Relaxed structures: Zn0.25Cd0.75Se/Zn0.3125Cd0.625Mg0.0625S0.6875Se0.3125 on InP(001)

Each layer is strained to the substrate's lattice, and an alloy is one quasirandom cell.

Bulk Zn0.3125Cd0.625Mg0.0625S0.6875Se0.3125, strained in its (001) plane (10 Cd, 1 Mg, 11 S, 5 Se and 5 Zn atoms), relaxed in r2SCAN+rVV10:
32
Lattice="8.3226 0 0 0 8.3226 0 0 0 11.1929" pbc="T T T"
Cd 4.217 0.105 0.77
Cd 4.217 4.055 0.768
Mg 8.284 4.167 0.765
Zn 8.291 8.309 0.777
S 1.968 0.028 2.022
S 6.376 0.133 2.146
S 2.027 4.138 2.066
S 6.317 4.019 2.194
Cd 6.25 6.251 3.418
Cd 2.002 2.072 3.547
Zn 6.314 2.065 3.502
Cd 2.027 6.256 3.487
S 4.294 2.071 4.708
S 4.171 6.239 4.839
S 8.178 2.087 4.952
Se 8.258 6.244 5.103
Cd 4.27 0.033 6.22
Cd 4.274 4.117 6.227
Zn 8.203 0.132 6.277
Zn 8.205 4.039 6.292
Se 1.979 0.028 7.533
Se 1.979 4.15 7.56
S 6.347 0.127 7.694
S 6.354 4.032 7.721
Zn 6.269 2.062 9.039
Cd 6.368 6.257 9.021
Cd 1.932 6.268 9.133
Cd 2.1 2.075 9.157
S 4.326 2.079 10.365
Se 4.185 6.243 10.496
Se 8.205 2.012 10.565
S 8.268 6.305 10.723

A superlattice of the two layers (32 Cd, 2 Mg, 18 S, 30 Se and 14 Zn atoms), relaxed in r2SCAN:
96
Lattice="8.3226 0 0 0 8.3226 0 0 0 35.2504" pbc="T T T"
Cd 4.116 4.12 0.703
Cd 4.12 0.019 0.769
Zn 0.029 0.076 0.842
Cd 0.044 4.075 0.835
Se 6.327 0.003 2.211
Se 6.203 4.169 2.29
Se 1.991 0.028 2.375
Se 2.119 4.146 2.46
Zn 2.065 2.064 3.802
Cd 6.224 2.062 3.834
Zn 2.06 6.266 3.779
Cd 6.241 6.271 3.856
Se 0.106 2.088 5.27
Se 4.028 2.073 5.276
Se 0.129 6.244 5.299
Se 4.016 6.252 5.286
Cd 0.063 0.022 6.896
Cd 4.092 0.012 6.909
Cd 0.054 4.149 6.907
Cd 4.081 4.151 6.912
Se 6.242 0.006 8.426
Se 6.239 4.17 8.45
Se 2.073 0.11 8.595
Se 2.056 4.043 8.62
Zn 2.058 2.058 10.079
Cd 6.262 2.074 10.073
Cd 2.067 6.249 10.058
Cd 6.271 6.263 10.066
Se 4.038 2.097 11.52
Se 0.119 1.977 11.602
Se 4.158 6.232 11.63
Se 0.019 6.358 11.704
Zn 0.076 0.028 13.139
Cd 0.06 4.142 13.128
Cd 4.074 0.034 13.17
Cd 4.049 4.133 13.209
Se 6.359 0.035 14.494
Se 6.243 4.16 14.645
Se 1.95 8.321 14.761
Se 2.018 4.176 14.904
Cd 6.289 6.311 16.148
Zn 2.009 2.046 16.174
Cd 6.311 2.043 16.183
Zn 1.994 6.288 16.229
Se 4.049 2.056 17.528
Se 4.059 6.275 17.578
Se 0.114 2.022 17.73
Se 0.062 6.32 17.765
Cd 4.134 4.136 19.138
Zn 0.031 0.033 19.178
Cd 4.134 0.037 19.199
Mg 0.026 4.15 19.155
S 1.949 0.005 20.531
S 6.372 0.133 20.483
S 6.303 4.022 20.505
S 2.014 4.169 20.551
Cd 6.267 6.244 21.787
Zn 6.306 2.071 21.864
Cd 2.013 2.083 21.995
Cd 2.013 6.254 22.005
S 4.317 2.071 23.132
S 4.209 6.241 23.267
S 8.154 2.081 23.365
Se 8.211 6.239 23.554
Cd 4.278 0.034 24.659
Zn 8.188 0.135 24.725
Zn 8.19 4.022 24.729
Cd 4.281 4.116 24.66
Se 1.977 0.025 25.984
Se 1.975 4.14 25.994
S 6.344 0.127 26.159
S 6.351 4.023 26.171
Zn 6.271 2.064 27.505
Cd 6.376 6.244 27.477
Cd 2.091 2.077 27.62
Cd 1.938 6.253 27.589
S 4.33 2.09 28.828
Se 8.195 2.031 29.047
Se 4.197 6.21 28.961
S 8.27 6.294 29.195
Cd 4.267 0.093 30.394
Zn 8.278 8.31 30.437
Cd 4.277 4.04 30.466
Mg 8.282 4.177 30.473
S 2 0.039 31.611
S 2.053 4.108 31.727
S 6.375 0.119 31.848
S 6.344 4.015 31.967
Cd 2.101 6.276 33.049
Cd 2.03 2.028 33.194
Cd 6.259 6.267 33.209
Zn 6.322 2.026 33.269
S 4.265 2.046 34.467
S 4.126 6.252 34.566
S 8.253 1.952 34.661
Se 0.076 6.351 34.735
